Relaxed structures from a DFT study of F on O's site in a stack of monoclinic HfO2(010) between TiN(001) electrodes with 7.5 more O per nm²

They can include metastable forms and reference structures, such as a clean host or a free molecule. Learned potentials proposed many of the starting structures, and made any amorphous part.

A periodic cell (FHf56N60O127Ti60), relaxed in r2SCAN:
304
Lattice="10.59 0 0 3.6134 10.0883 0 0.1705 -0.6816 30.7804" pbc="T T T"
Ti 12.762 8.485 0.049
Ti 1.58 4.243 0.055
Ti 3.9 5.968 0.072
Ti 3.3 1.719 0.175
N 10.099 4.828 0.218
N 5.961 5.48 0.247
N 8.305 7.23 0.159
N 9.59 0.373 0.342
N 1.229 2.16 0.322
N 7.588 3.092 0.336
N 3.599 3.85 0.3
N 12.44 6.375 0.264
N 4.268 7.978 0.345
N 10.713 8.888 0.257
N 5.312 1.423 0.357
N 6.593 9.696 0.351
Ti 10.03 4.719 2.149
Ti 8.328 7.223 2.109
Ti 7.702 3.013 2.242
Ti 9.46 0.494 2.302
N 7.4 0.911 2.257
Ti 5.353 1.334 2.342
Ti 1.182 2.173 2.321
N 12.104 4.278 2.272
N 8.025 5.142 2.298
Ti 5.989 5.538 2.288
N 3.909 5.948 2.308
Ti 12.414 6.378 2.319
N 12.751 8.468 2.326
Ti 10.665 8.903 2.263
Ti 6.606 9.679 2.334
N 0.935 0.047 2.366
N 3.273 1.744 2.351
N 9.746 2.611 2.391
N 5.645 3.443 2.39
Ti 3.62 3.857 2.369
N 10.359 6.801 2.379
N 6.303 7.61 2.386
Ti 4.253 8.04 2.371
N 8.646 9.298 2.366
Ti 12.083 4.291 4.429
Ti 0.909 0.069 4.487
N 9.446 0.491 4.46
Ti 7.393 0.909 4.472
N 5.339 1.328 4.484
Ti 3.286 1.75 4.458
N 1.214 2.177 4.459
Ti 9.737 2.625 4.461
N 7.705 3.024 4.486
Ti 5.672 3.442 4.493
N 3.585 3.854 4.468
N 10.061 4.702 4.454
Ti 8.041 5.111 4.486
N 5.98 5.526 4.473
Ti 3.905 5.953 4.474
N 12.419 6.381 4.472
Ti 10.358 6.797 4.46
N 8.338 7.205 4.492
Ti 6.316 7.615 4.518
N 4.224 8.053 4.477
Ti 12.727 8.467 4.453
N 10.694 8.883 4.46
Ti 8.662 9.281 4.484
N 6.595 9.73 4.486
N 0.923 0.075 6.594
Ti 9.431 0.486 6.603
Ti 5.326 1.324 6.641
N 3.261 1.771 6.58
Ti 1.203 2.228 6.61
N 9.753 2.609 6.58
N 5.648 3.439 6.62
Ti 3.556 3.867 6.574
N 12.095 4.297 6.561
N 8.04 5.106 6.567
Ti 5.985 5.529 6.626
N 3.9 5.959 6.64
N 10.374 6.766 6.648
Ti 4.189 8.051 6.577
N 12.754 8.465 6.557
N 8.653 9.296 6.555
Ti 6.627 9.733 6.624
N 7.385 0.907 6.687
Ti 7.734 3.003 6.68
Ti 12.409 6.37 6.656
N 6.295 7.63 6.675
Ti 10.697 8.895 6.703
Ti 10.071 4.684 6.836
Ti 8.369 7.188 6.794
N 9.473 0.398 8.588
N 5.199 1.444 8.602
N 1.216 2.209 8.594
N 3.542 3.928 8.6
N 4.21 8.057 8.645
N 10.806 8.817 8.612
N 6.58 9.747 8.624
N 7.686 3.018 8.688
N 5.96 5.531 8.684
N 12.438 6.431 8.697
N 8.3 7.08 8.727
Ti 0.897 0.101 8.769
N 10.093 4.676 8.785
Ti 5.637 3.422 8.893
Ti 3.908 5.939 8.867
Ti 6.23 7.663 8.885
Ti 7.476 0.846 9.02
Ti 3.171 1.937 9.16
Ti 12.8 8.406 9.247
Ti 10.367 6.888 9.29
Ti 9.68 2.614 9.494
Ti 12.142 4.139 9.452
Ti 7.987 5.1 9.561
Ti 8.336 9.826 9.662
O 1.056 0.398 10.525
O 6.426 0.36 10.49
O 8.643 1.292 10.613
O 2.728 3.057 10.677
O 5.559 3.297 10.682
O 3.748 0.837 10.778
O 10.89 3.089 10.82
O 3.914 5.882 10.838
O 11.313 7.823 10.815
O 6.053 7.935 10.823
O 9.317 6.19 10.875
O 8.608 3.738 10.986
O 11.96 5.304 10.994
O 13.638 8.42 11.011
O 6.901 5.524 11.073
O 8.54 8.611 11.112
Hf 4.807 9.119 11.909
Hf 10.264 4.718 11.959
Hf 5.165 4.775 11.965
Hf 10.258 9.164 12.032
Hf 12.862 6.801 12.092
Hf 7.581 7.071 12.175
Hf 2.997 1.956 12.35
Hf 8.319 2.116 12.384
O 6.815 0.863 13.04
O 1.497 0.772 13.057
O 4.438 3.275 13.279
O 11.367 5.879 13.303
O 6.095 5.968 13.321
O 9.747 3.299 13.434
O 6.345 8.426 13.409
O 11.658 8.355 13.404
O 1.848 3.237 13.52
O 7.087 3.347 13.5
O 3.47 5.702 13.462
O 8.74 5.745 13.479
O 3.676 8.243 13.45
O 9.027 8.288 13.496
O 9.404 0.826 13.614
O 4.139 0.82 13.667
Hf 11.04 1.933 14.408
Hf 5.726 1.973 14.404
Hf 4.91 7 14.525
Hf 10.245 6.967 14.526
Hf 12.889 9.254 14.845
Hf 3.074 4.199 14.877
Hf 8.375 4.231 14.907
Hf 7.602 9.289 14.858
O 0.378 0.233 15.579
O 5.698 0.258 15.59
O 4.729 5.314 15.694
O 10.012 5.313 15.708
O 1.652 2.823 16
O 4.303 2.831 15.951
O 9.599 2.832 16.004
O 6.949 2.852 15.995
O 3.483 7.883 16.045
O 6.146 7.891 15.982
O 8.778 7.899 16.036
O 11.444 7.896 15.971
O 3.025 0.242 16.343
O 8.324 0.243 16.336
O 7.412 5.349 16.317
O 12.688 5.326 16.274
Hf 10.217 9.274 17.041
Hf 5.738 4.226 17.055
Hf 11.033 4.207 17.056
Hf 4.897 9.294 17.056
Hf 7.451 7.08 17.412
Hf 8.344 1.949 17.468
Hf 3.052 1.961 17.462
Hf 12.802 6.999 17.489
O 1.331 0.908 18.166
O 6.63 0.883 18.178
O 5.867 5.926 18.248
O 11.08 5.936 18.218
O 4.482 3.328 18.507
O 9.765 3.351 18.544
O 1.837 3.348 18.608
O 7.132 3.338 18.63
O 8.943 8.279 18.552
O 3.656 8.389 18.554
O 6.295 8.409 18.592
O 11.606 8.394 18.617
O 3.982 0.879 18.949
O 3.174 5.921 18.917
F 8.444 5.858 18.899
O 9.277 0.903 18.964
Hf 5.691 1.939 19.639
Hf 11.008 1.953 19.641
Hf 4.868 7.001 19.652
Hf 10.239 7.037 19.699
Hf 8.395 4.088 20.141
Hf 3.105 4.216 20.079
Hf 7.576 9.256 20.084
Hf 12.89 9.277 20.09
O 0.41 0.23 20.755
O 5.691 0.211 20.757
O 4.795 5.295 20.806
O 10.069 5.274 20.762
O 1.674 2.832 21.122
O 6.974 2.799 21.139
O 6.155 7.864 21.104
O 11.459 7.868 21.124
O 4.326 2.822 21.165
O 9.614 2.792 21.188
O 8.809 7.849 21.18
O 3.51 7.885 21.223
O 7.446 5.284 21.467
O 12.736 5.301 21.497
O 3.043 0.223 21.55
O 8.335 0.222 21.565
Hf 5.757 4.216 22.233
Hf 11.054 4.218 22.225
Hf 4.942 9.253 22.26
Hf 10.229 9.265 22.269
Hf 3.062 1.939 22.67
Hf 8.353 1.915 22.715
Hf 7.543 6.997 22.667
Hf 12.85 6.993 22.695
O 1.338 0.879 23.371
O 6.627 0.872 23.403
O 11.183 5.878 23.432
O 5.89 5.883 23.454
O 1.829 3.322 23.75
O 4.489 3.339 23.675
O 9.783 3.332 23.666
O 6.341 8.386 23.717
O 8.976 8.38 23.723
O 11.63 8.376 23.746
O 7.115 3.315 23.762
O 3.691 8.384 23.78
O 3.268 5.906 24.047
O 8.572 5.897 24.002
O 3.983 0.903 24.142
O 9.269 0.87 24.154
Hf 10.978 1.956 24.844
Hf 10.208 6.989 24.824
Hf 5.673 1.971 24.881
Hf 4.919 7.014 24.856
Hf 3.054 4.21 25.187
Hf 8.329 4.25 25.188
Hf 12.861 9.249 25.335
Hf 7.539 9.29 25.31
O 5.563 0.306 26.106
O 10.839 0.32 26.05
O 9.545 2.935 26.221
O 9.829 5.478 26.25
O 11.494 7.87 26.238
O 6.143 7.99 26.203
O 1.632 2.794 26.324
O 6.909 2.866 26.326
O 4.301 2.98 26.269
O 4.51 5.524 26.277
O 8.829 7.924 26.291
O 7.204 5.344 26.412
O 12.474 5.252 26.405
O 3.555 7.95 26.454
O 8.153 0.268 26.695
O 2.888 0.364 26.669
Hf 10.256 9.106 27.342
Hf 4.995 9.275 27.37
Hf 10.989 4.153 27.546
Hf 5.71 4.42 27.624
Hf 8.314 2.061 27.691
Hf 3.174 2.106 27.813
Hf 2.817 6.447 27.754
Hf 8.306 6.503 27.76
O 10.031 2.614 28.61
O 4.931 2.805 28.712
O 11.67 5.698 28.653
O 6.609 5.919 28.724
O 9.96 7.484 28.74
O 0.619 0.298 28.945
O 1.927 3.289 28.906
O 7.258 3.4 28.913
O 9.251 5.034 28.851
O 4.063 5.342 28.894
O 7.68 8.132 28.903
O 13.009 7.924 29.044
O 5.252 8.169 29.048
O 6.313 -0.159 29.113
O 3.306 0.74 29.201
O 8.527 0.783 29.24
Ti 10.238 1.395 30.057
Ti 10.583 6.123 30.16
Ti 8.888 8.607 30.228
Ti 6.428 7.08 30.268
Ti 8.202 4.337 30.435
Ti 5.769 2.822 30.476
Ti 4.813 9.284 30.563
Ti 7.475 0.292 30.707

A periodic cell (FHf56N60O127Ti60), relaxed in HSE06:
304
Lattice="10.59 0 0 3.6134 10.0883 0 0.1705 -0.6816 30.7804" pbc="T T T"
Ti 1.627 4.253 0.085
Ti 3.916 5.945 0.11
Ti 12.741 8.463 0.083
Ti 3.292 1.738 0.208
N 10.098 4.872 0.249
N 8.301 7.26 0.184
N 1.226 2.148 0.346
N 3.591 3.847 0.322
N 5.98 5.505 0.258
N 12.435 6.384 0.29
N 10.722 8.865 0.288
N 9.618 0.35 0.366
N 5.305 1.416 0.382
N 7.551 3.111 0.37
N 4.281 7.981 0.376
N 6.57 9.69 0.382
Ti 10.003 4.735 2.123
Ti 8.335 7.24 2.115
N 7.4 0.915 2.241
Ti 9.467 0.494 2.281
Ti 5.349 1.309 2.345
Ti 1.173 2.193 2.347
Ti 7.677 2.989 2.292
N 12.097 4.282 2.274
N 8.028 5.155 2.314
Ti 5.992 5.58 2.338
N 3.911 5.943 2.308
N 12.756 8.465 2.345
Ti 10.679 8.929 2.296
N 0.934 0.046 2.389
N 3.271 1.751 2.365
N 9.75 2.609 2.402
N 5.636 3.445 2.4
Ti 3.66 3.862 2.414
Ti 12.423 6.353 2.353
N 10.357 6.791 2.412
N 6.308 7.611 2.395
Ti 4.236 8.03 2.4
N 8.641 9.305 2.391
Ti 6.604 9.657 2.364
Ti 12.062 4.271 4.422
Ti 0.898 0.091 4.484
N 9.445 0.487 4.459
Ti 7.393 0.908 4.472
N 5.342 1.331 4.486
Ti 3.299 1.73 4.461
N 1.214 2.169 4.459
Ti 9.724 2.635 4.452
N 7.707 3.037 4.483
Ti 5.682 3.437 4.491
N 3.579 3.849 4.467
N 10.064 4.697 4.454
Ti 8.044 5.109 4.485
N 5.985 5.52 4.471
Ti 3.905 5.952 4.474
N 12.415 6.387 4.474
Ti 10.356 6.798 4.46
N 8.336 7.21 4.492
Ti 6.338 7.634 4.525
N 4.231 8.057 4.478
Ti 12.717 8.473 4.455
N 10.693 8.87 4.462
Ti 8.677 9.271 4.493
N 6.596 9.738 4.486
Ti 3.574 3.877 6.544
N 8.043 5.115 6.533
Ti 4.15 8.046 6.531
N 12.764 8.462 6.547
N 8.65 9.298 6.543
N 0.926 0.067 6.58
Ti 9.436 0.511 6.601
N 3.263 1.771 6.557
Ti 1.206 2.249 6.579
N 9.759 2.602 6.554
Ti 7.722 2.977 6.648
N 5.645 3.441 6.601
N 12.092 4.296 6.552
Ti 5.977 5.554 6.591
N 3.898 5.964 6.64
Ti 12.407 6.327 6.608
N 10.372 6.751 6.632
Ti 6.639 9.713 6.598
N 7.386 0.904 6.703
Ti 5.321 1.324 6.661
N 6.302 7.625 6.672
Ti 10.723 8.919 6.652
Ti 10.065 4.666 6.829
Ti 8.398 7.171 6.821
N 9.481 0.405 8.563
N 5.172 1.466 8.578
N 1.241 2.216 8.563
N 3.53 3.925 8.569
N 4.22 8.06 8.623
N 10.847 8.797 8.577
N 6.584 9.76 8.599
Ti 0.905 0.083 8.736
N 7.678 3.041 8.658
N 5.965 5.522 8.658
N 12.42 6.404 8.685
N 8.302 7.035 8.695
N 10.096 4.647 8.761
Ti 3.893 5.96 8.828
Ti 5.659 3.444 8.858
Ti 6.184 7.652 8.854
Ti 7.505 0.79 8.974
Ti 3.141 1.991 9.117
Ti 12.852 8.393 9.188
Ti 10.439 6.92 9.251
Ti 12.127 4.179 9.421
Ti 9.656 2.637 9.495
Ti 7.991 5.142 9.535
Ti 8.283 9.87 9.676
O 6.424 0.325 10.42
O 1.049 0.384 10.481
O 8.622 1.309 10.575
O 2.696 3.064 10.637
O 5.55 3.321 10.633
O 3.733 0.875 10.752
O 10.869 3.099 10.781
O 3.893 5.883 10.807
O 9.312 6.196 10.827
O 11.301 7.818 10.808
O 6.042 7.938 10.797
O 8.604 3.744 10.961
O 11.944 5.297 10.968
O 6.905 5.533 11.037
O 13.636 8.415 10.973
O 8.519 8.629 11.077
Hf 10.241 4.734 11.93
Hf 5.157 4.791 11.919
Hf 4.794 9.124 11.879
Hf 10.247 9.166 11.998
Hf 12.853 6.808 12.057
Hf 7.569 7.084 12.144
Hf 2.98 1.984 12.332
Hf 8.315 2.122 12.358
O 1.478 0.792 13.017
O 6.794 0.879 12.984
O 4.438 3.291 13.247
O 11.352 5.9 13.264
O 6.08 5.986 13.276
O 9.746 3.306 13.412
O 3.46 5.717 13.448
O 3.663 8.251 13.427
O 6.334 8.436 13.39
O 11.638 8.374 13.393
O 1.85 3.24 13.522
O 7.098 3.338 13.498
O 8.735 5.752 13.46
O 9.011 8.289 13.463
O 9.387 0.842 13.61
O 4.119 0.844 13.656
Hf 11.033 1.937 14.397
Hf 5.721 1.978 14.383
Hf 4.902 7.007 14.501
Hf 10.237 6.976 14.504
Hf 7.597 9.3 14.837
Hf 12.884 9.26 14.829
Hf 3.08 4.212 14.866
Hf 8.381 4.234 14.893
O 0.377 0.235 15.561
O 5.701 0.26 15.56
O 4.736 5.318 15.671
O 10.019 5.318 15.688
O 4.304 2.843 15.938
O 1.652 2.832 15.995
O 9.598 2.843 15.997
O 6.95 2.86 15.987
O 3.481 7.893 16.033
O 6.143 7.899 15.965
O 8.772 7.915 16.02
O 11.441 7.9 15.959
O 3.023 0.243 16.337
O 8.322 0.242 16.332
O 12.692 5.327 16.273
O 7.413 5.351 16.308
Hf 5.74 4.231 17.045
Hf 11.034 4.214 17.05
Hf 4.897 9.298 17.047
Hf 10.216 9.279 17.029
Hf 7.447 7.083 17.397
Hf 8.341 1.95 17.462
Hf 3.049 1.963 17.454
Hf 12.8 7.003 17.482
O 1.333 0.911 18.159
O 6.628 0.886 18.168
O 5.864 5.933 18.234
O 11.082 5.94 18.212
O 4.483 3.324 18.5
O 9.766 3.346 18.541
O 8.941 8.272 18.544
O 3.654 8.384 18.549
O 1.838 3.343 18.609
O 7.133 3.333 18.63
O 6.293 8.405 18.586
O 11.603 8.391 18.615
O 3.983 0.882 18.948
O 3.172 5.926 18.92
F 8.44 5.859 18.898
O 9.277 0.906 18.966
Hf 5.688 1.936 19.64
Hf 11.008 1.95 19.643
Hf 4.866 6.998 19.651
Hf 10.239 7.036 19.699
Hf 8.398 4.089 20.143
Hf 3.106 4.219 20.08
Hf 7.576 9.258 20.082
Hf 12.892 9.28 20.09
O 0.408 0.228 20.757
O 5.689 0.208 20.756
O 4.797 5.291 20.803
O 10.068 5.272 20.763
O 1.674 2.836 21.127
O 6.976 2.803 21.143
O 6.156 7.868 21.102
O 11.458 7.872 21.125
O 4.326 2.827 21.171
O 9.614 2.799 21.196
O 3.509 7.889 21.23
O 8.808 7.854 21.183
O 7.446 5.278 21.477
O 12.735 5.297 21.507
O 3.041 0.22 21.556
O 8.335 0.219 21.574
Hf 5.758 4.212 22.241
Hf 11.056 4.216 22.237
Hf 4.946 9.251 22.268
Hf 10.232 9.264 22.276
Hf 3.061 1.935 22.679
Hf 8.353 1.91 22.727
Hf 7.542 6.99 22.674
Hf 12.848 6.988 22.703
O 1.34 0.878 23.379
O 6.629 0.872 23.408
O 11.179 5.878 23.439
O 5.885 5.882 23.456
O 4.49 3.329 23.688
O 9.787 3.318 23.683
O 6.341 8.376 23.722
O 8.976 8.37 23.73
O 1.831 3.314 23.766
O 7.118 3.31 23.775
O 3.689 8.372 23.792
O 11.629 8.368 23.754
O 8.565 5.893 24.024
O 3.26 5.901 24.069
O 3.984 0.901 24.16
O 9.266 0.87 24.182
Hf 10.201 6.986 24.838
Hf 10.982 1.945 24.866
Hf 5.677 1.965 24.898
Hf 4.912 7.001 24.867
Hf 3.06 4.204 25.211
Hf 8.336 4.241 25.211
Hf 7.544 9.287 25.322
Hf 12.864 9.244 25.355
O 5.575 0.292 26.112
O 10.856 0.298 26.062
O 11.482 7.88 26.24
O 6.139 7.988 26.201
O 1.642 2.785 26.342
O 6.927 2.849 26.338
O 9.56 2.933 26.255
O 4.312 2.972 26.292
O 4.519 5.51 26.291
O 9.833 5.471 26.269
O 8.83 7.918 26.314
O 12.489 5.235 26.449
O 7.219 5.325 26.45
O 3.553 7.935 26.484
O 2.902 0.345 26.709
O 8.17 0.255 26.747
Hf 10.259 9.1 27.367
Hf 5.009 9.248 27.388
Hf 11 4.14 27.577
Hf 8.325 2.058 27.725
Hf 5.72 4.414 27.658
Hf 3.186 2.101 27.844
Hf 2.827 6.43 27.8
Hf 8.329 6.487 27.788
O 10.051 2.596 28.645
O 4.934 2.81 28.748
O 11.666 5.689 28.689
O 6.625 5.925 28.751
O 9.964 7.478 28.765
O 1.938 3.286 28.931
O 7.27 3.405 28.921
O 9.256 5.028 28.899
O 4.085 5.34 28.924
O 7.701 8.122 28.942
O 0.634 0.261 28.971
O 13.02 7.899 29.092
O 5.286 8.162 29.088
O 6.334 -0.176 29.151
O 3.315 0.753 29.244
O 8.531 0.815 29.308
Ti 10.289 1.353 30.045
Ti 10.58 6.082 30.186
Ti 8.912 8.584 30.228
Ti 6.443 7.041 30.298
Ti 5.72 2.834 30.533
Ti 8.131 4.305 30.473
Ti 4.843 9.231 30.605
Ti 7.449 0.348 30.752
